Relaxed structures from a DFT study of C at the coincidence interface of Cu(111) with Ru(0001)

They can include metastable forms and reference structures, such as a clean host or a free molecule. Learned potentials proposed many of the starting structures, and made any amorphous part.

A periodic cell (CCu91Ru48), relaxed in r2SCAN with the first 25 atoms held:
140
Lattice="8.8487 2.1895 0 -6.3205 6.5684 0 0 0 23.3596" pbc="T T T"
Ru 1.865 1.82 19.224
Ru -0.64 2.51 19.224
Ru 6.286 2.876 19.211
Ru 3.736 3.631 19.201
Ru 1.248 4.398 19.211
Ru -1.245 5.075 19.206
Ru 5.706 5.415 19.201
Ru -3.764 5.81 19.211
Ru 3.176 6.228 19.201
Ru -6.305 6.564 19.224
Ru 0.625 6.946 19.206
Ru -1.931 7.631 19.206
Cu 0.414 1.442 21.442
Cu 3.009 1.428 21.478
Cu 5.542 1.465 21.459
Cu 1.751 3.516 21.503
Cu -0.872 3.696 21.478
Cu 6.797 3.752 21.503
Cu 0.398 5.747 21.459
Cu -4.779 5.815 21.503
Cu -2.171 5.871 21.459
Cu 1.633 7.959 21.478
Cu 4.341 3.645 21.597
Cu -3.459 3.742 21.597
Cu 2.886 5.696 21.597
Cu 1.706 0.698 0.171
Cu -2.099 2.887 0.219
Cu 0.414 2.857 0.17
Cu 2.985 2.863 0.215
Cu 5.545 2.858 0.223
Cu 8.04 2.852 0.167
Cu 1.666 5.012 0.226
Cu -3.37 5.107 0.235
Cu -0.856 5.064 0.189
Cu 0.444 7.216 0.182
Cu 2.955 7.227 0.214
Cu -2.07 7.266 0.185
Cu 4.229 5.056 0.275
Cu -0.807 2.088 2.247
Cu 1.718 2.108 2.247
Cu 6.8 2.088 2.249
Cu -5.845 6.481 2.242
Cu -0.803 6.482 2.247
Cu 4.262 2.111 2.262
Cu -2.078 4.296 2.271
Cu 0.438 4.277 2.254
Cu 2.979 4.286 2.283
Cu 5.522 4.287 2.286
Cu -3.325 6.508 2.264
Cu 1.728 6.468 2.256
Cu 4.257 6.489 2.288
Cu 0.491 1.329 4.306
Cu 3.014 1.357 4.32
Cu -3.306 3.527 4.345
Cu -0.787 3.51 4.312
Cu 1.736 3.524 4.319
Cu 4.271 3.534 4.335
Cu 6.809 3.517 4.319
Cu -4.556 5.727 4.322
Cu -2.042 5.722 4.314
Cu 0.482 5.71 4.296
Cu 3.015 5.718 4.326
Cu -0.777 7.911 4.302
Cu 1.763 7.903 4.298
Cu -0.756 4.931 6.344
Cu 0.513 7.146 6.328
Cu 1.797 0.584 6.387
Cu -2.022 2.74 6.395
Cu 0.502 2.733 6.371
Cu 3.02 2.785 6.398
Cu 5.551 2.772 6.37
Cu 8.106 2.756 6.365
Cu -3.265 4.956 6.395
Cu 1.767 4.953 6.357
Cu 4.293 4.964 6.407
Cu -2.019 7.155 6.36
Cu 3.065 7.157 6.359
Cu -0.733 6.353 8.343
Cu 1.834 6.414 8.35
Cu 4.282 2.018 8.427
Cu 6.826 2.018 8.373
Cu -1.979 4.145 8.445
Cu 0.537 4.137 8.382
Cu -5.744 6.406 8.428
Cu -0.743 1.965 8.476
Cu 1.797 2 8.483
Cu 3.04 4.228 8.481
Cu 5.554 4.193 8.469
Cu -3.227 6.372 8.463
Cu 4.354 6.402 8.468
Cu 0.651 5.568 10.277
Cu -0.798 7.755 10.35
Cu 1.803 7.934 10.361
Cu -0.624 3.415 10.536
Cu 6.769 3.463 10.53
Cu -1.922 5.499 10.482
Cu 3.146 5.704 10.538
Cu 3.057 1.147 10.552
Cu 0.528 1.276 10.576
Cu -3.227 3.417 10.59
Cu 1.884 3.439 10.559
Cu 4.29 3.394 10.557
Cu -4.5 5.636 10.558
C 0.591 6.976 11.641
Ru 1.472 0.366 12.814
Ru -1.02 1.122 12.836
Ru 5.844 1.528 12.84
Ru 3.36 2.212 12.826
Ru 0.806 2.899 12.814
Ru -1.721 3.66 12.825
Ru 5.284 4.023 12.834
Ru 2.742 4.681 12.835
Ru 0.155 5.402 12.784
Ru -2.394 6.23 12.837
Ru 4.608 6.555 12.832
Ru 2.167 7.289 12.806
Ru 1.882 1.821 14.943
Ru 1.247 4.381 14.918
Ru -1.285 5.106 14.921
Ru 3.151 6.188 14.949
Ru -1.909 7.659 14.93
Ru 2.514 8.743 14.932
Ru -0.649 2.551 14.958
Ru 6.314 2.923 14.955
Ru 3.783 3.648 14.965
Ru 5.673 5.466 14.965
Ru -3.81 5.829 14.959
Ru 0.625 6.924 14.961
Ru 3.358 2.175 17.094
Ru 0.831 2.915 17.094
Ru 7.787 3.264 17.123
Ru -1.691 3.639 17.099
Ru 5.253 3.993 17.116
Ru 2.721 4.739 17.131
Ru 0.195 5.465 17.084
Ru -2.319 6.191 17.099
Ru 4.631 6.556 17.114
Ru -4.852 6.922 17.098
Ru 2.098 7.288 17.109
Ru -0.435 8.011 17.089

A periodic cell (CCu91Ru48), relaxed in r2SCAN with the first 25 atoms held:
140
Lattice="8.8487 2.1895 0 -6.3205 6.5684 0 0 0 23.3596" pbc="T T T"
Ru 1.865 1.82 19.224
Ru -0.64 2.51 19.224
Ru 6.286 2.876 19.211
Ru 3.736 3.631 19.201
Ru 1.248 4.398 19.211
Ru -1.245 5.075 19.206
Ru 5.706 5.415 19.201
Ru -3.764 5.81 19.211
Ru 3.176 6.228 19.201
Ru -6.305 6.564 19.224
Ru 0.625 6.946 19.206
Ru -1.931 7.631 19.206
Cu 0.414 1.442 21.442
Cu 3.009 1.428 21.478
Cu 5.542 1.465 21.459
Cu 1.751 3.516 21.503
Cu -0.872 3.696 21.478
Cu 6.797 3.752 21.503
Cu 0.398 5.747 21.459
Cu -4.779 5.815 21.503
Cu -2.171 5.871 21.459
Cu 1.633 7.959 21.478
Cu 4.341 3.645 21.597
Cu -3.459 3.742 21.597
Cu 2.886 5.696 21.597
Cu 1.702 0.723 0.169
Cu -2.102 2.911 0.214
Cu 0.412 2.883 0.169
Cu 2.982 2.888 0.214
Cu 5.544 2.88 0.222
Cu 8.037 2.877 0.168
Cu 1.663 5.039 0.229
Cu -3.375 5.13 0.228
Cu -0.858 5.089 0.186
Cu 0.441 7.24 0.184
Cu -2.073 7.288 0.183
Cu 2.949 7.252 0.215
Cu 4.226 5.08 0.272
Cu -0.812 2.14 2.245
Cu 1.712 2.158 2.245
Cu -5.854 6.531 2.245
Cu -0.808 6.528 2.247
Cu 6.797 2.134 2.251
Cu 4.258 2.154 2.256
Cu -2.083 4.342 2.262
Cu 0.432 4.328 2.258
Cu 2.975 4.334 2.282
Cu 5.517 4.331 2.276
Cu 1.72 6.516 2.263
Cu 4.248 6.536 2.28
Cu -3.333 6.551 2.254
Cu 0.478 1.41 4.306
Cu 3.003 1.419 4.305
Cu 5.54 1.408 4.301
Cu -3.317 3.59 4.322
Cu -0.797 3.59 4.316
Cu 1.729 3.6 4.319
Cu 4.267 3.597 4.322
Cu 6.804 3.588 4.31
Cu -4.573 5.794 4.314
Cu -2.053 5.788 4.304
Cu 0.472 5.783 4.311
Cu 3.005 5.787 4.327
Cu 1.753 7.973 4.31
Cu -2.029 7.24 6.341
Cu 1.769 0.672 6.364
Cu -2.035 2.839 6.376
Cu 0.489 2.857 6.375
Cu 3.014 2.87 6.367
Cu 5.558 2.859 6.361
Cu 8.096 2.854 6.368
Cu -3.288 5.031 6.361
Cu -0.773 5.04 6.363
Cu 4.284 5.043 6.386
Cu 1.756 5.054 6.375
Cu 0.506 7.241 6.357
Cu 3.043 7.239 6.374
Cu -0.76 2.107 8.444
Cu 1.772 2.123 8.419
Cu 4.294 2.133 8.381
Cu 6.836 2.135 8.408
Cu -2.003 4.263 8.43
Cu 0.516 4.316 8.431
Cu 5.55 4.302 8.449
Cu -5.779 6.494 8.438
Cu -3.254 6.451 8.381
Cu -0.741 6.494 8.381
Cu 1.808 6.53 8.415
Cu 3.029 4.331 8.451
Cu 4.328 6.484 8.451
Cu 3.125 1.221 10.372
Cu 0.624 5.846 10.434
Cu -0.786 7.932 10.395
Cu 0.444 1.366 10.483
Cu -0.65 3.581 10.519
Cu 1.831 3.613 10.508
Cu 4.269 3.562 10.518
Cu 6.759 3.598 10.526
Cu -4.494 5.704 10.512
Cu -1.885 5.661 10.452
Cu 1.724 8.059 10.492
Cu -3.232 3.547 10.569
Cu 3.079 5.838 10.555
C 1.888 1.899 11.675
Ru 3.46 2.211 12.789
Ru 0.754 2.973 12.821
Ru 7.779 3.246 12.836
Ru -1.725 3.647 12.822
Ru 5.296 4.013 12.818
Ru 2.734 4.735 12.844
Ru 0.164 5.444 12.84
Ru -2.331 6.195 12.85
Ru 4.603 6.56 12.821
Ru -4.88 6.874 12.795
Ru 2.107 7.238 12.824
Ru -0.391 8.024 12.842
Ru -0.654 2.532 14.947
Ru 6.308 2.909 14.949
Ru 3.781 3.637 14.94
Ru 1.255 4.361 14.936
Ru -1.285 5.088 14.941
Ru -3.807 5.824 14.939
Ru 0.628 6.914 14.923
Ru -1.91 7.653 14.92
Ru 2.524 8.738 14.934
Ru 1.887 1.811 14.991
Ru 5.67 5.456 14.958
Ru 3.156 6.184 14.967
Ru 3.364 2.173 17.106
Ru 0.828 2.91 17.108
Ru 7.785 3.258 17.122
Ru -1.692 3.629 17.097
Ru 5.251 3.987 17.113
Ru 2.725 4.734 17.134
Ru 0.198 5.463 17.073
Ru -2.319 6.187 17.098
Ru 4.635 6.553 17.114
Ru -4.85 6.914 17.11
Ru 2.096 7.285 17.095
Ru -0.435 8.003 17.074

A periodic cell (CCu91Ru48), relaxed in r2SCAN with the first 25 atoms held:
140
Lattice="8.8487 2.1895 0 -6.3205 6.5684 0 0 0 23.3596" pbc="T T T"
Ru 1.865 1.82 19.224
Ru -0.64 2.51 19.224
Ru 6.286 2.876 19.211
Ru 3.736 3.631 19.201
Ru 1.248 4.398 19.211
Ru -1.245 5.075 19.206
Ru 5.706 5.415 19.201
Ru -3.764 5.81 19.211
Ru 3.176 6.228 19.201
Ru -6.305 6.564 19.224
Ru 0.625 6.946 19.206
Ru -1.931 7.631 19.206
Cu 0.414 1.442 21.442
Cu 3.009 1.428 21.478
Cu 5.542 1.465 21.459
Cu 1.751 3.516 21.503
Cu -0.872 3.696 21.478
Cu 6.797 3.752 21.503
Cu 0.398 5.747 21.459
Cu -4.779 5.815 21.503
Cu -2.171 5.871 21.459
Cu 1.633 7.959 21.478
Cu 4.341 3.645 21.597
Cu -3.459 3.742 21.597
Cu 2.886 5.696 21.597
Cu 1.683 0.736 0.168
Cu -2.121 2.921 0.214
Cu 0.393 2.894 0.168
Cu 2.964 2.901 0.214
Cu 5.525 2.893 0.226
Cu 8.018 2.888 0.168
Cu -3.395 5.142 0.226
Cu -0.878 5.1 0.183
Cu 1.644 5.051 0.226
Cu -2.091 7.303 0.183
Cu 0.422 7.252 0.182
Cu 2.932 7.265 0.213
Cu 4.208 5.092 0.274
Cu -0.85 2.16 2.243
Cu 1.674 2.182 2.244
Cu 6.76 2.157 2.25
Cu -5.889 6.554 2.244
Cu -0.845 6.551 2.24
Cu 4.22 2.181 2.259
Cu -2.123 4.365 2.259
Cu 0.394 4.351 2.251
Cu 2.938 4.358 2.283
Cu 5.481 4.355 2.283
Cu 1.687 6.539 2.258
Cu -3.37 6.578 2.251
Cu 4.213 6.56 2.284
Cu 0.423 1.442 4.305
Cu 5.484 1.442 4.294
Cu 2.946 1.46 4.304
Cu -3.371 3.626 4.332
Cu -0.853 3.617 4.304
Cu 1.67 3.635 4.316
Cu 4.211 3.635 4.332
Cu 6.748 3.615 4.314
Cu -4.622 5.834 4.315
Cu -2.107 5.824 4.294
Cu 0.422 5.817 4.294
Cu 2.956 5.823 4.332
Cu 1.705 8.007 4.303
Cu -0.84 5.076 6.329
Cu -2.11 7.291 6.329
Cu 0.444 7.285 6.33
Cu 1.693 0.732 6.371
Cu -2.107 2.863 6.374
Cu 0.411 2.893 6.372
Cu 2.927 2.925 6.376
Cu 5.475 2.893 6.365
Cu 8.029 2.892 6.372
Cu -3.353 5.087 6.364
Cu 1.689 5.103 6.367
Cu 4.219 5.091 6.41
Cu 2.991 7.294 6.376
Cu -0.833 6.55 8.31
Cu 4.154 2.193 8.384
Cu 6.758 2.182 8.39
Cu -2.083 4.288 8.382
Cu 0.436 4.35 8.393
Cu -3.374 6.55 8.387
Cu 1.75 6.598 8.386
Cu -0.835 2.139 8.47
Cu 1.667 2.189 8.468
Cu 5.463 4.325 8.473
Cu 2.94 4.399 8.475
Cu 4.265 6.546 8.474
Cu -5.86 6.565 8.469
Cu 5.394 1.509 10.305
Cu -2.108 5.703 10.3
Cu 0.54 5.87 10.31
Cu 2.88 1.352 10.493
Cu -0.72 3.606 10.501
Cu 1.66 8.124 10.499
Cu 0.43 1.441 10.597
Cu -3.314 3.574 10.568
Cu 4.147 3.618 10.565
Cu 1.734 3.663 10.553
Cu 6.699 3.651 10.552
Cu -4.615 5.767 10.553
Cu 2.986 5.891 10.569
C -0.84 6.547 11.53
Ru 3.361 2.213 12.822
Ru 0.821 2.886 12.827
Ru 7.814 3.244 12.825
Ru -1.724 3.593 12.824
Ru 5.293 4.001 12.836
Ru 2.733 4.69 12.837
Ru 0.211 5.407 12.802
Ru -2.356 6.198 12.797
Ru 4.61 6.56 12.835
Ru -4.845 6.931 12.827
Ru 2.15 7.256 12.824
Ru -0.389 8.025 12.803
Ru 1.897 1.803 14.941
Ru -0.638 2.536 14.942
Ru -1.278 5.08 14.926
Ru 0.638 6.907 14.928
Ru -1.901 7.652 14.926
Ru 2.522 8.733 14.943
Ru 6.32 2.915 14.982
Ru 3.794 3.631 14.955
Ru 1.272 4.346 14.982
Ru 5.677 5.456 14.956
Ru -3.813 5.812 14.981
Ru 3.157 6.174 14.958
Ru 3.364 2.168 17.106
Ru 0.833 2.901 17.106
Ru 7.791 3.259 17.107
Ru -1.689 3.628 17.106
Ru 5.255 3.987 17.123
Ru 2.731 4.733 17.122
Ru 0.201 5.458 17.075
Ru -2.315 6.185 17.076
Ru 4.639 6.546 17.124
Ru -4.846 6.916 17.108
Ru 2.1 7.281 17.106
Ru -0.429 8.001 17.077

A periodic cell (CCu91Ru48), relaxed in r2SCAN with the first 25 atoms held:
140
Lattice="8.8487 2.1895 0 -6.3205 6.5684 0 0 0 23.3596" pbc="T T T"
Ru 1.865 1.82 19.224
Ru -0.64 2.51 19.224
Ru 6.286 2.876 19.211
Ru 3.736 3.631 19.201
Ru 1.248 4.398 19.211
Ru -1.245 5.075 19.206
Ru 5.706 5.415 19.201
Ru -3.764 5.81 19.211
Ru 3.176 6.228 19.201
Ru -6.305 6.564 19.224
Ru 0.625 6.946 19.206
Ru -1.931 7.631 19.206
Cu 0.414 1.442 21.442
Cu 3.009 1.428 21.478
Cu 5.542 1.465 21.459
Cu 1.751 3.516 21.503
Cu -0.872 3.696 21.478
Cu 6.797 3.752 21.503
Cu 0.398 5.747 21.459
Cu -4.779 5.815 21.503
Cu -2.171 5.871 21.459
Cu 1.633 7.959 21.478
Cu 4.341 3.645 21.597
Cu -3.459 3.742 21.597
Cu 2.886 5.696 21.597
Cu 1.68 0.675 0.17
Cu 0.388 2.833 0.167
Cu 2.96 2.838 0.212
Cu 5.518 2.834 0.225
Cu 8.013 2.829 0.168
Cu -2.126 2.864 0.218
Cu -0.882 5.042 0.185
Cu 1.641 4.99 0.22
Cu -3.396 5.084 0.233
Cu -2.096 7.243 0.185
Cu 0.419 7.194 0.18
Cu 2.93 7.206 0.21
Cu 4.205 5.033 0.272
Cu -0.858 2.044 2.246
Cu 1.666 2.062 2.24
Cu 0.387 4.235 2.245
Cu -5.897 6.436 2.242
Cu -0.852 6.44 2.242
Cu 6.749 2.045 2.253
Cu 4.211 2.065 2.261
Cu 2.932 4.241 2.273
Cu 5.472 4.241 2.284
Cu -2.126 4.253 2.265
Cu 1.678 6.426 2.25
Cu 4.209 6.446 2.281
Cu -3.377 6.462 2.26
Cu 0.411 1.258 4.304
Cu 2.933 1.283 4.311
Cu -0.859 3.448 4.306
Cu 1.663 3.457 4.3
Cu 4.199 3.465 4.328
Cu 6.735 3.454 4.328
Cu -4.631 5.659 4.319
Cu -2.112 5.662 4.306
Cu 0.41 5.651 4.287
Cu 2.945 5.654 4.31
Cu 5.474 5.653 4.333
Cu -0.852 7.85 4.305
Cu 1.687 7.838 4.302
Cu -0.843 4.857 6.333
Cu 1.676 4.864 6.327
Cu 0.411 7.067 6.332
Cu 1.682 0.485 6.39
Cu 0.402 2.64 6.351
Cu -2.115 2.666 6.399
Cu 2.919 2.679 6.368
Cu 5.454 2.688 6.389
Cu 7.997 2.662 6.384
Cu -3.345 4.881 6.379
Cu 4.21 4.878 6.376
Cu -2.125 7.08 6.353
Cu 2.965 7.067 6.354
Cu 0.426 4.025 8.342
Cu -0.887 6.279 8.333
Cu 1.694 6.291 8.328
Cu 4.159 1.917 8.443
Cu 6.688 1.895 8.425
Cu -2.071 4.061 8.447
Cu 2.944 4.087 8.39
Cu 4.276 6.314 8.404
Cu -0.87 1.854 8.472
Cu 1.662 1.878 8.47
Cu 5.452 4.099 8.481
Cu -5.9 6.274 8.456
Cu -3.364 6.287 8.467
Cu 0.346 5.462 10.224
Cu 3.088 5.549 10.332
Cu -0.996 7.609 10.441
Cu 1.574 7.727 10.43
Cu -0.753 3.254 10.526
Cu 1.771 3.321 10.489
Cu -2.099 5.383 10.504
Cu -4.644 5.535 10.548
Cu 0.39 1.124 10.573
Cu 2.897 1.067 10.581
Cu 4.194 3.3 10.565
Cu 6.654 3.267 10.566
Cu 5.533 5.478 10.586
C 1.647 5.966 11.538
Ru 1.481 0.371 12.822
Ru -1.022 1.102 12.839
Ru 5.91 1.512 12.83
Ru 3.375 2.212 12.832
Ru 0.807 2.88 12.804
Ru -1.714 3.685 12.834
Ru 5.282 4.021 12.832
Ru -4.186 4.384 12.831
Ru 2.74 4.714 12.76
Ru 0.176 5.472 12.795
Ru -2.332 6.255 12.836
Ru 2.151 7.32 12.863
Ru 4.427 1.104 14.927
Ru 1.894 1.837 14.94
Ru 1.256 4.378 14.921
Ru -3.8 5.84 14.944
Ru 0.629 6.941 14.937
Ru 0.005 0.027 15.005
Ru -0.641 2.565 14.95
Ru 6.322 2.928 14.95
Ru 3.795 3.654 14.976
Ru -1.286 5.11 14.965
Ru 5.679 5.468 14.963
Ru 3.171 6.196 14.957
Ru 3.362 2.18 17.101
Ru 0.835 2.92 17.104
Ru 7.783 3.276 17.117
Ru -1.687 3.64 17.108
Ru 5.257 3.998 17.124
Ru 2.726 4.741 17.11
Ru 0.202 5.472 17.075
Ru -2.316 6.201 17.085
Ru 4.64 6.56 17.122
Ru -4.838 6.928 17.109
Ru 2.104 7.293 17.101
Ru -0.43 8.016 17.089

A periodic cell (CCu91Ru48), relaxed in r2SCAN with the first 25 atoms held:
140
Lattice="8.8487 2.1895 0 -6.3205 6.5684 0 0 0 23.3596" pbc="T T T"
Ru 1.865 1.82 19.224
Ru -0.64 2.51 19.224
Ru 6.286 2.876 19.211
Ru 3.736 3.631 19.201
Ru 1.248 4.398 19.211
Ru -1.245 5.075 19.206
Ru 5.706 5.415 19.201
Ru -3.764 5.81 19.211
Ru 3.176 6.228 19.201
Ru -6.305 6.564 19.224
Ru 0.625 6.946 19.206
Ru -1.931 7.631 19.206
Cu 0.414 1.442 21.442
Cu 3.009 1.428 21.478
Cu 5.542 1.465 21.459
Cu 1.751 3.516 21.503
Cu -0.872 3.696 21.478
Cu 6.797 3.752 21.503
Cu 0.398 5.747 21.459
Cu -4.779 5.815 21.503
Cu -2.171 5.871 21.459
Cu 1.633 7.959 21.478
Cu 4.341 3.645 21.597
Cu -3.459 3.742 21.597
Cu 2.886 5.696 21.597
Cu 1.684 0.736 0.17
Cu -2.118 2.921 0.213
Cu 0.395 2.894 0.17
Cu 2.964 2.899 0.214
Cu 5.526 2.892 0.224
Cu 8.02 2.888 0.17
Cu -3.393 5.143 0.224
Cu -0.876 5.101 0.182
Cu 1.645 5.052 0.225
Cu -2.091 7.301 0.183
Cu 0.423 7.253 0.182
Cu 2.932 7.266 0.214
Cu 4.209 5.092 0.272
Cu -0.846 2.16 2.248
Cu 1.676 2.179 2.249
Cu -5.888 6.554 2.248
Cu -0.842 6.551 2.241
Cu 4.221 2.176 2.256
Cu 6.761 2.157 2.252
Cu -2.115 4.365 2.256
Cu 0.399 4.351 2.253
Cu 2.938 4.358 2.278
Cu 5.484 4.353 2.277
Cu 1.686 6.542 2.257
Cu -3.368 6.575 2.253
Cu 4.216 6.561 2.278
Cu 0.426 1.441 4.321
Cu 2.948 1.45 4.309
Cu 5.483 1.439 4.297
Cu -3.362 3.626 4.315
Cu -0.843 3.619 4.309
Cu 1.676 3.633 4.318
Cu 4.213 3.629 4.316
Cu 6.752 3.616 4.318
Cu -4.621 5.831 4.317
Cu -2.101 5.82 4.297
Cu 0.425 5.82 4.299
Cu 2.956 5.826 4.316
Cu 1.701 8.011 4.309
Cu -0.824 5.082 6.343
Cu -2.105 7.275 6.341
Cu 0.434 7.291 6.342
Cu 1.699 0.717 6.392
Cu -2.09 2.879 6.367
Cu 0.425 2.898 6.394
Cu 2.938 2.905 6.366
Cu 5.476 2.892 6.358
Cu 8.023 2.896 6.393
Cu -3.346 5.082 6.358
Cu 1.694 5.104 6.359
Cu 4.224 5.089 6.358
Cu 2.976 7.295 6.365
Cu 4.182 2.146 8.385
Cu 6.729 2.186 8.423
Cu -2.05 4.33 8.39
Cu 5.484 4.346 8.405
Cu 0.461 4.377 8.427
Cu 2.954 4.373 8.403
Cu -3.352 6.515 8.424
Cu -0.826 6.549 8.358
Cu 4.245 6.55 8.403
Cu 1.704 6.601 8.386
Cu -0.823 2.158 8.481
Cu 1.688 2.171 8.478
Cu -5.875 6.558 8.479
Cu 5.386 1.409 10.416
Cu 4.17 3.507 10.428
Cu -3.228 3.647 10.434
Cu -1.998 5.742 10.423
Cu 0.47 5.934 10.423
Cu 2.889 5.931 10.429
Cu 2.917 1.308 10.513
Cu 1.733 3.644 10.524
Cu -0.692 3.651 10.521
Cu 6.72 3.655 10.524
Cu -4.617 5.782 10.525
Cu 1.616 8.123 10.516
Cu 0.436 1.44 10.594
C 4.22 5.085 11.55
Ru 3.376 2.158 12.833
Ru 0.819 2.887 12.817
Ru 7.811 3.243 12.819
Ru -1.685 3.634 12.832
Ru 5.3 3.968 12.8
Ru -4.218 4.391 12.801
Ru 2.705 4.701 12.797
Ru 0.184 5.408 12.841
Ru -2.347 6.218 12.84
Ru -4.844 6.93 12.821
Ru 2.091 7.267 12.832
Ru -0.379 8.004 12.842
Ru 1.892 1.814 14.939
Ru -0.647 2.527 14.94
Ru -1.283 5.085 14.921
Ru 0.635 6.9 14.922
Ru -1.895 7.654 14.921
Ru 2.532 8.729 14.941
Ru 6.327 2.89 14.979
Ru 3.788 3.629 14.965
Ru 1.247 4.351 14.978
Ru 5.681 5.45 14.967
Ru -3.795 5.831 14.983
Ru 3.158 6.18 14.968
Ru 3.363 2.167 17.106
Ru 0.832 2.9 17.106
Ru 7.791 3.258 17.107
Ru -1.687 3.628 17.106
Ru 5.259 3.983 17.115
Ru 2.727 4.73 17.114
Ru 0.198 5.462 17.082
Ru -2.31 6.186 17.086
Ru 4.639 6.55 17.115
Ru -4.847 6.918 17.108
Ru 2.099 7.282 17.106
Ru -0.43 7.996 17.085

A periodic cell (CCu90Ru48), relaxed in r2SCAN with the first 25 atoms held:
139
Lattice="8.8487 2.1895 0 -6.3205 6.5684 0 0 0 23.3596" pbc="T T T"
Ru 1.865 1.82 19.224
Ru -0.64 2.51 19.224
Ru 6.286 2.876 19.211
Ru 3.736 3.631 19.201
Ru 1.248 4.398 19.211
Ru -1.245 5.075 19.206
Ru 5.706 5.415 19.201
Ru -3.764 5.81 19.211
Ru 3.176 6.228 19.201
Ru -6.305 6.564 19.224
Ru 0.625 6.946 19.206
Ru -1.931 7.631 19.206
Cu 0.414 1.442 21.442
Cu 3.009 1.428 21.478
Cu 5.542 1.465 21.459
Cu 1.751 3.516 21.503
Cu -0.872 3.696 21.478
Cu 6.797 3.752 21.503
Cu 0.398 5.747 21.459
Cu -4.779 5.815 21.503
Cu -2.171 5.871 21.459
Cu 1.633 7.959 21.478
Cu 4.341 3.645 21.597
Cu -3.459 3.742 21.597
Cu 2.886 5.696 21.597
Cu 1.704 0.681 0.18
Cu 0.412 2.84 0.177
Cu 2.982 2.845 0.223
Cu 5.541 2.84 0.23
Cu 8.037 2.835 0.174
Cu -2.101 2.869 0.226
Cu -0.856 5.047 0.194
Cu 1.666 4.996 0.232
Cu -3.372 5.089 0.244
Cu -2.073 7.247 0.193
Cu 0.443 7.199 0.188
Cu 2.954 7.212 0.223
Cu 4.228 5.039 0.282
Cu -0.811 2.053 2.259
Cu 1.713 2.075 2.264
Cu 4.257 2.076 2.276
Cu 6.795 2.054 2.264
Cu 0.436 4.246 2.265
Cu -2.08 4.263 2.279
Cu 2.978 4.254 2.296
Cu 5.518 4.252 2.299
Cu -5.85 6.449 2.261
Cu -0.805 6.449 2.259
Cu 1.725 6.436 2.272
Cu -3.33 6.474 2.281
Cu 4.253 6.458 2.302
Cu 0.483 1.281 4.335
Cu 3.004 1.306 4.343
Cu -0.791 3.461 4.323
Cu 1.733 3.476 4.337
Cu 6.804 3.465 4.341
Cu -4.564 5.679 4.349
Cu -2.046 5.672 4.326
Cu 0.479 5.664 4.317
Cu 3.013 5.671 4.349
Cu -0.783 7.859 4.326
Cu 1.756 7.854 4.326
Cu -3.31 3.478 4.356
Cu 4.267 3.482 4.355
Cu 1.779 0.516 6.425
Cu -2.027 2.678 6.407
Cu 0.494 2.677 6.396
Cu 3.011 2.715 6.426
Cu 5.547 2.699 6.398
Cu 8.097 2.687 6.409
Cu -3.27 4.892 6.411
Cu -0.761 4.867 6.36
Cu 1.764 4.889 6.379
Cu 4.295 4.894 6.425
Cu -2.033 7.085 6.383
Cu 0.509 7.08 6.365
Cu 3.057 7.094 6.4
Cu 6.843 1.916 8.435
Cu 0.534 4.074 8.415
Cu -0.741 6.272 8.367
Cu 1.829 6.339 8.392
Cu -0.754 1.883 8.498
Cu 1.769 1.912 8.518
Cu 4.274 1.932 8.453
Cu -1.985 4.069 8.457
Cu 3.041 4.149 8.499
Cu 5.562 4.1 8.489
Cu -5.793 6.301 8.512
Cu -3.25 6.293 8.493
Cu 4.35 6.323 8.483
Cu 0.664 5.52 10.317
Cu -0.796 7.648 10.361
Cu -0.635 3.302 10.548
Cu 6.769 3.306 10.548
Cu -1.931 5.404 10.51
Cu 3.143 5.647 10.531
Cu 0.461 1.131 10.594
Cu 3.032 1.077 10.575
Cu 4.298 3.303 10.569
Cu 1.881 3.367 10.566
Cu 5.622 5.512 10.596
Cu -4.538 5.573 10.569
C 0.577 6.964 11.62
Ru 2.183 7.325 12.671
Ru 1.489 0.372 12.811
Ru -1.023 1.147 12.846
Ru 5.858 1.54 12.823
Ru 3.36 2.218 12.827
Ru 0.807 2.911 12.823
Ru -1.715 3.677 12.83
Ru 5.284 4.027 12.834
Ru 2.738 4.689 12.827
Ru 0.161 5.42 12.805
Ru -2.384 6.242 12.84
Ru 4.618 6.56 12.821
Ru 4.416 1.104 14.928
Ru 1.884 1.828 14.948
Ru 1.252 4.389 14.921
Ru -1.281 5.113 14.929
Ru 3.14 6.211 14.9
Ru 0.633 6.939 14.947
Ru 2.515 8.747 14.912
Ru -0.648 2.56 14.969
Ru 6.317 2.93 14.957
Ru 3.783 3.659 14.959
Ru 5.675 5.473 14.966
Ru -3.808 5.835 14.953
Ru 3.36 2.181 17.092
Ru 0.832 2.92 17.097
Ru 7.789 3.266 17.124
Ru -1.692 3.643 17.101
Ru 5.253 3.998 17.114
Ru 2.724 4.748 17.128
Ru 0.199 5.474 17.083
Ru -2.319 6.197 17.095
Ru 4.627 6.559 17.108
Ru -4.853 6.924 17.095
Ru 2.1 7.292 17.1
Ru -0.432 8.014 17.084
